Relaxed crystal structures

CoBeB (Pmn21), relaxed in PBEsol:
{"group": "Pmn2_1", "cell": {"a": 3.073, "b": 3.985, "c": 4.042}, "sites": [["Co", "2a", 0, 0.1213, 0.25], ["B", "2a", 0, 0.6954, -0.0082], ["Be", "2a", 0, 0.612, 0.4791]]}

LiCoSi (P4/nmm), relaxed in PBEsol:
{"group": "P4/nmm", "origin": 2, "cell": {"a": 3.711, "c": 5.987}, "sites": [["Co", "2a", 0.75, 0.25, 0], ["Si", "2c", 0.25, 0.25, 0.2038], ["Li", "2c", 0.25, 0.25, 0.6661]]}

MgCoB (P4/nmm), relaxed in PBEsol:
{"group": "P4/nmm", "origin": 2, "cell": {"a": 3.493, "c": 5.619}, "sites": [["Co", "2a", 0.75, 0.25, 0], ["B", "2c", 0.25, 0.25, 0.1757], ["Mg", "2c", 0.25, 0.25, 0.6561]]}
